Relaxed surfaces of NaTlBr4 (P212121)

Miller indices refer to the conventional cell with roughly a = 10.7 Å, b = 10.4 Å, c = 6.8 Å. A slab's termination, or an adsorbate's site, needn't be the most stable one. Unless it was free, the lattice is the bulk crystal's, which may come from another functional.

A (100) slab (16 Br, 4 Na and 4 Tl atoms), relaxed in r2SCAN+rVV10 with the first 12 atoms held:
24
Lattice="6.7848 0 0 0 10.403 0 0 0 24.0408" pbc="T T F"
Tl 4.938 0.112 9.749
Br 0.751 0.062 9.818
Na 1.315 2.983 10.472
Br 3.87 8.336 10.765
Br 4.07 2.168 11.065
Br 6.367 5.286 11.268
Br 2.975 5.117 12.773
Br 0.678 8.235 12.976
Br 0.478 2.067 13.276
Na 4.708 7.42 13.569
Br 4.143 10.341 14.223
Tl 1.545 10.291 14.292
Br 3.77 10.394 7.434
Br 6.187 7.336 7.56
Br 6.414 3.096 7.914
Na 2.065 8.124 8.478
Br 2.753 5.214 8.66
Tl 5.349 5.248 8.88
Tl 1.956 5.155 15.161
Br 6.145 5.189 15.381
Na 5.458 2.279 15.562
Br 3.021 7.307 16.127
Br 2.795 3.067 16.481
Br 0.378 0.009 16.607

A (101) slab (32 Br, 8 Na and 8 Tl atoms), relaxed in r2SCAN+rVV10:
48
Lattice="10.403 0 0 0 12.6918 0 0 0 26.8552" pbc="T T F"
Br 5.191 1.576 8.148
Na 7.962 0.802 8.274
Br 0.264 0.027 8.433
Br 5.107 8.887 8.629
Br 8.077 6.326 8.684
Br 1.897 6.653 8.661
Na 2.409 9.423 9.53
Tl 10.136 6.879 10.087
Br 8.457 2.752 10.353
Br 7.171 11.648 10.385
Br 10.116 9.499 10.461
Tl 5.139 0.659 10.556
Br 2.344 2.969 10.575
Br 5.215 4.805 10.577
Tl 0.335 1.416 10.688
Tl 5.277 7.372 10.705
Br 3.057 11.83 11.063
Br 3.14 8.075 12.112
Br 10.319 5.554 12.331
Br 7.235 7.758 12.402
Na 7.428 4.612 12.612
Br 5.392 1.849 12.814
Br 10.4 0.045 12.873
Na 8.228 10.563 12.889
Na 3.027 0.316 13.966
Br 0.19 9.029 14.041
Br 5.198 10.834 13.982
Na 2.226 6.267 14.243
Br 2.034 3.12 14.453
Br 5.118 5.324 14.524
Br 8.341 2.803 14.743
Br 8.258 11.74 15.793
Tl 0.076 3.506 16.15
Tl 5.537 9.463 16.167
Br 0.013 6.074 16.278
Br 7.546 7.909 16.28
Tl 10.341 10.219 16.299
Br 4.914 1.379 16.394
Br 3.256 8.126 16.502
Br 1.97 11.922 16.47
Tl 4.935 4 16.768
Na 7.611 1.455 17.325
Br 10.308 1.991 18.226
Br 7.099 4.225 18.194
Br 2.875 4.553 18.171
Br 5.465 10.851 18.422
Na 2.761 10.076 18.581
Br 10.392 9.302 18.707

A (001) slab (32 Br, 8 Na and 8 Tl atoms), relaxed in r2SCAN+rVV10 with the first 24 atoms held:
48
Lattice="10.403 0 0 0 10.7261 0 0 0 33.2836" pbc="T T F"
Tl 5.314 10.316 13.4
Na 2.219 6.496 13.63
Br 5.139 5.842 14.195
Br 7.369 9 14.268
Br 5.286 1.929 14.528
Br 3.134 9.3 14.468
Br 2.067 3.937 15.423
Br 10.318 7.292 15.363
Br 8.235 3.637 15.623
Br 0.062 0.479 15.696
Na 2.983 1.133 16.261
Tl 10.291 4.953 16.491
Tl 5.089 5.773 16.793
Na 8.184 9.593 17.023
Br 5.264 10.247 17.587
Br 3.034 7.089 17.66
Br 5.117 3.434 17.921
Br 7.269 6.789 17.86
Br 8.336 1.426 18.816
Br 0.085 8.797 18.755
Br 2.168 1.726 19.016
Br 10.341 4.884 19.089
Na 7.42 4.23 19.653
Tl 0.112 0.41 19.883
Br 5.833 6.51 7.684
Tl 5.375 5.625 10.002
Br 5.32 3.114 10.638
Br 5.308 10.007 10.85
Br 3.181 6.68 10.934
Na 8.006 9.082 11.257
Br 7.602 6.235 11.399
Br 8.482 1.299 12.008
Br 0.341 8.779 11.958
Br 2.283 1.82 12.191
Na 7.064 3.774 12.923
Tl 0.35 0.434 13.084
Tl 5.552 10.292 20.2
Na 1.862 6.952 20.361
Br 7.484 8.906 21.092
Br 5.542 1.947 21.326
Br 3.281 9.427 21.276
Br 2.4 4.491 21.884
Na 2.805 1.645 22.026
Br 8.382 4.046 22.349
Br 0.107 0.719 22.434
Br 0.119 7.612 22.645
Tl 0.173 5.101 23.281
Br 0.631 4.216 25.6

A (201) slab (48 Br, 12 Na and 12 Tl atoms), relaxed in r2SCAN+rVV10 with the first 33 atoms held:
72
Lattice="10.403 0 0 0 17.2969 0 0 0 30.0801" pbc="T T F"
Br 5.286 1.524 12.472
Br 5.264 14.927 12.48
Tl 5.089 7.454 12.685
Na 2.983 16.967 12.922
Br 10.318 9.517 12.99
Na 7.42 4.253 13.249
Br 10.341 5.101 13.411
Br 7.369 11.436 13.651
Br 3.134 11.465 14.01
Br 7.269 7.246 14.144
Tl 5.314 12.932 14.145
Br 3.034 7.589 14.255
Br 8.235 1.724 14.492
Br 2.067 2.067 14.603
Tl 0.112 13.678 14.602
Br 8.336 15.145 14.737
Br 2.168 15.174 15.096
Br 5.139 4.212 15.336
Na 2.219 5.06 15.498
Na 8.184 9.642 15.825
Br 5.117 17.093 15.757
Tl 10.291 1.859 16.062
Br 0.085 7.789 16.275
Br 0.062 11.682 16.267
Br 5.264 9.605 16.687
Br 5.286 13.498 16.68
Tl 5.089 2.131 16.893
Na 2.983 11.645 17.13
Br 10.318 4.194 17.197
Na 7.42 16.227 17.456
Br 10.341 17.075 17.619
Br 7.369 6.113 17.858
Br 3.134 6.142 18.218
Br 0.165 1.039 7.854
Na 7.902 1.891 7.987
Br 5.172 2.693 8.057
Br 7.14 16.745 9.401
Br 3.025 16.611 9.886
Tl 4.989 0.978 9.971
Br 8.178 7.077 10.247
Tl 0.296 1.801 10.361
Br 1.997 7.324 10.386
Br 8.43 3.158 10.521
Br 2.342 3.24 10.78
Br 5.164 9.506 11.113
Br 5.155 5.136 11.534
Na 2.407 9.854 11.712
Tl 10.198 7.159 11.788
Na 8.161 15.359 11.81
Br 0.038 13.259 12.026
Br 0.067 17.112 12.058
Br 7.234 1.916 18.34
Tl 5.363 7.58 18.328
Br 3.025 2.29 18.485
Tl 10.325 8.272 18.779
Br 2.083 14.058 18.786
Br 8.24 9.863 18.85
Br 8.37 13.8 18.891
Br 2.001 9.806 19.366
Na 2.374 16.916 19.358
Br 5.235 16.277 19.675
Br 4.974 11.87 20.052
Tl 0.063 14.127 20.487
Br 10.331 6.588 20.728
Na 2.685 7.35 20.841
Br 5.365 8.148 20.904
Na 7.69 11.728 20.981
Tl 4.965 14.2 21.252
Br 0.021 16.559 21.306
Br 10.396 12.016 21.96
Br 7.124 13.996 22.698
Br 2.891 14.579 22.689

A (111) slab (48 Br, 12 Na and 12 Tl atoms), relaxed in r2SCAN+rVV10 with the first 32 atoms held:
72
Lattice="12.42 0 0 3.7064 12.1386 0 0 0 31.4452" pbc="T T F"
Br 11.909 8.318 11.983
Br 10.379 11.994 12.432
Br 8.421 6.803 12.82
Br 3.299 2.035 13.027
Na 13.133 10.891 13.118
Br 13.811 5.367 13.483
Br 6.593 10.264 13.674
Br 12.062 0.113 13.992
Br 10.234 3.502 14.34
Br 6.367 3.22 14.44
Tl 9.001 11.023 14.411
Tl 6.96 5.736 14.687
Br 4.765 7.084 14.953
Br 14.116 8.918 15.139
Br 10.249 8.995 15.429
Br 8.574 0.271 15.716
Na 5.486 11.861 16.125
Br 4.656 0.516 16.328
Na 2.577 5.688 16.32
Br 1.47 2.763 16.376
Tl 11.482 3.799 16.59
Br 12.121 6.301 16.864
Br 8.202 5.658 17.004
Tl 13.523 10.536 17.083
Na 7.35 2.655 17.207
Br 6.672 9.333 17.453
Br 4.715 4.142 17.842
Br 15.719 11.513 18.049
Na 9.427 8.23 18.139
Br 10.105 2.707 18.505
Br 2.886 7.604 18.695
Br 12.062 9.591 19.014
Br 9.92 2.11 7.271
Br 11.878 9.618 7.727
Na 12.055 0.844 8.656
Br 6.017 1.093 8.89
Br 13.929 6.173 9.239
Tl 8.516 1.456 9.352
Br 10.088 5.902 9.358
Tl 10.684 8.414 9.611
Br 8.383 9.605 10.015
Br 5.433 11.653 10.063
Br 13.748 11.689 10.352
Br 12.279 2.936 10.686
Br 8.425 3.248 11.246
Br 5.103 5.479 11.268
Na 5.623 2.576 11.458
Tl 2.64 6.507 11.488
Na 6.271 8.276 11.452
Br 3.413 8.98 11.808
Tl 1.102 1.081 12.069
Na 11.053 5.36 12.116
Tl 5.366 8.215 19.449
Br 2.633 0.644 19.486
Br 6.715 0.965 19.574
Tl 3.327 3.147 19.808
Br 13.571 4.529 20.088
Br 10.486 6.225 20.219
Br 6.577 6.246 20.506
Br 8.722 9.634 20.681
Na 14.373 9.594 20.787
Na 11.114 3.413 21.129
Br 4.752 9.901 21.369
Br 10.489 0.382 21.55
Na 4.48 0.127 21.638
Tl 8.023 1.276 21.832
Br 4.532 3.023 22.106
Tl 10.104 7.935 22.181
Br 8.529 3.725 22.444
Br 12.479 8.755 22.845
Br 10.358 12.079 23.559
Br 8.756 7.146 24.159

A (110) slab (32 Br, 8 Na and 8 Tl atoms), relaxed in r2SCAN+rVV10 with the first 18 atoms held:
48
Lattice="6.7848 0 0 0 14.9423 0 0 0 28.8292" pbc="T T F"
Tl 1.545 4.066 12.181
Br 4.143 4.15 12.169
Br 2.642 11.708 12.259
Tl 5.239 11.694 12.343
Br 6.107 14.069 12.902
Br 0.478 6.313 13.039
Br 0.417 2.406 13.83
Na 2.077 14.211 13.9
Br 6.367 9.995 13.952
Na 5.47 4.581 14.929
Br 2.975 8.797 14.878
Br 3.81 1.444 15
Br 3.87 12.48 15.79
Br 2.715 4.723 15.927
Tl 1.847 7.098 16.486
Br 6.034 7.084 16.571
Tl 4.938 14.726 16.648
Br 0.751 14.642 16.66
Br 2.933 1.702 7.301
Br 4.316 9.356 7.25
Na 5.236 12.06 7.889
Br 4.068 5.286 8.15
Br 2.428 12.544 8.058
Br 5.993 14.876 8.774
Tl 1.818 0.003 8.898
Tl 5.055 7.534 8.981
Br 0.857 7.491 9.147
Na 4.618 2.739 9.575
Br 0.686 3.557 9.789
Br 6.492 10.984 10.151
Br 2.925 0.581 11.191
Br 4.123 8.081 11.365
Na 1.329 8.877 11.725
Na 4.721 9.915 17.104
Br 0.731 10.711 17.464
Br 6.317 3.269 17.638
Br 3.099 7.808 18.678
Br 4.078 0.293 19.04
Na 1.225 1.111 19.255
Br 4.249 11.301 19.682
Tl 1.662 11.258 19.848
Tl 5.21 3.847 19.932
Br 2.601 3.916 20.055
Br 0.676 13.506 20.68
Br 5.82 6.248 20.771
Na 1.844 6.732 20.94
Br 6.325 2.148 21.528
Br 0.923 9.436 21.579

A (211) slab (48 Br, 12 Na and 12 Tl atoms), relaxed in r2SCAN+rVV10 with the first 31 atoms held:
72
Lattice="12.42 0 0 -5.0072 15.628 0 0 0 29.2882" pbc="T T F"
Br -2.121 13.695 11.931
Br 8.471 10.273 12.12
Tl 2.768 6.636 12.615
Na -1.364 5.354 12.832
Br 5.403 11.95 12.886
Tl 0.288 14.177 12.873
Br 7.055 15.475 12.871
Na 6.283 8.511 12.967
Br 1.536 11.928 13.185
Br -0.511 8.262 13.605
Br 3.407 8.917 13.678
Br 8.421 6.558 13.911
Br 1.391 4.986 14.077
Br 6.367 2.645 14.293
Br 10.234 2.945 14.289
Br 3.567 15.07 14.554
Na -3.227 14.419 14.766
Br -2.041 11.599 15.211
Tl 4.81 12.857 15.246
Br -0.351 15.106 15.212
Tl 6.96 4.948 15.336
Na 0.713 10.334 15.506
Br 6.593 9.562 15.831
Br 1.47 1.59 15.98
Br 4.765 6.14 16.021
Tl 11.482 2.503 16.516
Br 7.005 13.472 16.475
Na 7.35 1.221 16.732
Br 1.696 7.816 16.787
Tl 9.001 10.043 16.773
Br 3.348 11.342 16.771
Br 10.021 3.88 7.181
Na -0.342 2.111 8.094
Br 6.064 2.517 8.367
Br 1.671 0.283 8.923
Tl 8.571 2.668 8.941
Br 9.896 0.359 9.075
Br -0.335 10.626 9.888
Br 10.049 6.796 10.411
Br 1.57 6.911 10.386
Br -0.119 3.398 10.648
Br 1.668 15.623 11.199
Tl 1.226 1.218 11.309
Na 5.67 2.938 11.33
Br 8.496 3.589 11.351
Tl -1.701 9.121 11.394
Na 4.427 14.674 11.759
Br 5.221 5.784 12.024
Br 3.311 1.957 12.616
Na 2.475 4.469 16.755
Br -2.253 7.816 17.191
Br 8.145 4.061 17.476
Br -0.298 4.679 17.742
Br 10.09 0.821 17.944
Br 4.608 2.641 18.021
Br -2.351 14.272 18.308
Br -0.063 10.892 18.416
Br 1.72 14.539 18.435
Na 5.473 10.372 18.531
Br 8.284 10.994 19.12
Na 7.242 14.831 19.119
Tl 1.148 8.651 19.199
Tl 3.254 0.979 19.456
Br 0.871 1.753 20.094
Br 5.33 12.961 20.1
Na -0.352 13.138 20.14
Br 3.457 9.262 20.255
Br -0.224 7.208 20.736
Tl 3.115 14.307 20.687
Br 4.533 0.129 21.53
Br 8.82 0.902 21.648
Br 1.735 12.582 22.031

A (011) slab (32 Br, 8 Na and 8 Tl atoms), relaxed in r2SCAN+rVV10 with the first 24 atoms held:
48
Lattice="10.7261 0 0 0 12.42 0 0 0 30.3531" pbc="T T F"
Br 9.3 9.534 12.226
Tl 10.316 7.125 12.523
Br 1.426 3.846 13.027
Br 5.842 7.705 13.093
Na 4.23 5.07 13.228
Br 1.929 7.764 13.453
Na 1.133 10.64 13.645
Br 8.797 2.01 14.152
Br 4.884 2.315 14.351
Br 9 5.877 14.372
Br 7.089 11.362 14.845
Tl 0.41 2.603 15.112
Tl 5.773 9.166 15.242
Br 1.726 0.408 15.508
Br 3.637 5.892 15.981
Br 10.247 9.454 16.002
Br 3.434 9.759 16.201
Na 6.496 1.129 16.708
Br 7.292 4.006 16.901
Na 9.593 6.7 17.125
Br 0.479 4.064 17.26
Br 6.789 7.924 17.326
Tl 4.953 4.645 17.83
Br 3.937 2.236 18.127
Br 6.173 4.145 7.495
Br 6.949 7.919 9.27
Tl 5.71 5.622 9.477
Br 3.49 2.215 10.244
Br 10.227 5.848 10.293
Br 3.391 6.144 10.473
Br 7.219 0.315 11.126
Na 6.428 9.904 11.281
Br 6.639 4.308 11.654
Na 9.371 3.545 11.785
Tl 4.891 1.09 12.032
Br 3.852 11.061 12.403
Br 9.215 0.708 17.95
Tl 10.254 10.68 18.321
Na 4.008 8.224 18.568
Br 1.276 7.461 18.699
Na 1.065 1.865 19.072
Br 1.856 11.454 19.227
Br 8.754 5.626 19.88
Br 4.864 5.922 20.06
Br 8.853 9.555 20.109
Tl 0.347 6.147 20.876
Br 1.586 3.851 21.083
Br 0.81 7.624 22.858

A (021) slab (48 Br, 12 Na and 12 Tl atoms), relaxed in r2SCAN+rVV10 with the first 36 atoms held:
72
Lattice="10.7261 0 0 0 17.0985 0 0 0 29.82" pbc="T T F"
Tl 10.316 7.254 11.995
Br 6.789 4.22 12.132
Na 9.593 2.998 12.349
Br 5.842 7.991 12.34
Br 1.929 8.166 12.659
Br 7.089 12.023 12.777
Br 1.726 13.625 12.915
Br 7.292 0.383 13.033
Na 4.23 5.551 13.343
Br 0.479 0.558 13.352
Br 1.426 4.329 13.56
Tl 4.953 1.295 13.697
Na 6.496 14.705 13.807
Tl 5.773 10.083 13.881
Br 9 6.692 14.154
Br 10.247 10.608 14.503
Br 3.434 10.962 14.589
Br 3.937 16.22 14.777
Br 9.3 14.812 15.043
Br 8.797 2.972 15.231
Br 4.884 3.326 15.317
Br 3.637 7.241 15.666
Tl 0.41 3.85 15.939
Na 1.133 16.328 16.013
Tl 10.316 12.639 16.123
Br 6.789 9.605 16.26
Na 9.593 8.383 16.477
Br 5.842 13.376 16.468
Br 1.929 13.551 16.787
Br 7.089 0.309 16.905
Br 1.726 1.911 17.043
Br 7.292 5.767 17.161
Br 0.479 5.943 17.48
Na 4.23 10.935 17.471
Br 1.426 9.714 17.688
Tl 4.953 6.679 17.825
Br 4.34 14.576 7.538
Br 5.879 2.436 8.36
Br 6.916 6.612 8.607
Br 7.317 11.882 8.782
Na 4.275 17.065 9.415
Tl 5.129 13.073 9.488
Br 1.412 16.385 9.495
Tl 5.701 4.605 9.752
Na 6.578 9.278 9.862
Br 3.814 10.94 10.313
Br 10.234 5.229 10.395
Br 3.377 5.505 10.425
Br 9.464 9.448 10.802
Br 8.793 14.703 11.125
Br 4.979 14.948 11.312
Br 3.622 1.869 11.556
Tl 0.41 15.554 11.75
Na 1.254 10.924 12.066
Na 6.617 3.01 17.754
Tl 5.773 15.479 18.07
Br 8.985 12.065 18.264
Br 10.342 16.084 18.508
Br 3.43 16.329 18.695
Br 4.101 4.485 19.018
Br 8.74 8.428 19.395
Br 4.871 8.705 19.425
Br 9.177 2.994 19.507
Na 1.215 4.656 19.958
Tl 0.338 9.329 20.068
Tl 10.492 0.861 20.332
Br 6.775 14.647 20.325
Na 9.638 13.967 20.405
Br 1.954 2.051 21.038
Br 1.553 7.322 21.213
Br 0.516 11.498 21.46
Br 9.703 16.456 22.282

A (121) slab (48 Br, 12 Na and 12 Tl atoms), relaxed in r2SCAN+rVV10 with the first 38 atoms held:
72
Lattice="12.6918 0 0 5.4378 15.4834 0 0 0 29.2882" pbc="T T F"
Br 4.54 9.457 12.119
Br 15.004 14.442 12.43
Tl 9.544 6.537 12.547
Br 14.004 6.774 12.496
Na 10.624 2.342 12.618
Tl 3.892 7.012 12.676
Tl 6.772 14.414 12.671
Na 15.258 11.494 12.866
Br 12.137 11.706 12.853
Na 9.319 10.504 12.999
Br 2.711 3.321 13.575
Br 5.54 0.322 13.697
Br 10.918 8.187 14.008
Br 12.695 0.618 14.134
Br 7.968 5.178 14.09
Br 8.348 13.011 14.173
Br 11.828 4.376 14.668
Br 7.248 9.164 14.863
Br 9.025 1.564 15.022
Br 4.488 12.514 15.027
Br 14.404 9.627 15.115
Br 4.179 6.618 15.261
Na 13.75 6.626 15.472
Br 13.605 13.704 15.971
Tl 3.36 3.004 16.062
Br 5.939 3.205 16.282
Br 10.377 11.021 16.349
Tl 5.917 10.783 16.4
Tl 10.399 3.178 16.523
Na 6.997 6.589 16.471
Tl 12.956 11.259 16.528
Na 6.193 0.258 16.719
Br 3.072 0.469 16.705
Na 5.692 14.751 16.852
Br 11.776 7.568 17.427
Br 1.912 4.569 17.55
Br 11.975 1.775 18.026
Br 9.068 4.865 17.986
Br 9.118 0.792 7.702
Br 8.238 4.839 7.867
Br 4.951 2.537 8.599
Tl 7.533 2.435 8.758
Na 6.819 6.669 9.345
Br 11.528 14.535 9.795
Br 2.458 0.412 10.853
Br 10.821 4.963 10.967
Br 5.128 5.31 11.134
Br 8.267 8.378 11.085
Br 5.407 12.734 11.248
Br 7.801 2.431 11.405
Na 4.698 2.174 11.578
Tl 12.427 14.269 12.158
Br 4.294 9.436 17.899
Br 7.31 12.415 17.884
Br 8.032 8.499 18.487
Br 16.534 13.432 18.833
Br 5.269 5.747 18.868
Na 10.38 9.979 19.006
Br 13.133 11.068 19.134
Br 7.918 0.947 19.157
Tl 12.524 7.109 19.94
Na 15.878 10.755 20.292
Tl 6.565 7.345 20.402
Br 14.974 7.789 20.386
Tl 15.089 14.905 20.442
Na 9.41 3.565 20.558
Br 12.164 4.642 20.605
Br 10.974 8.622 21.401
Br 10.812 1.303 21.793
Br 5.516 9.266 21.751
Br 8.081 5.843 21.892
Br 14.371 13.005 22.042
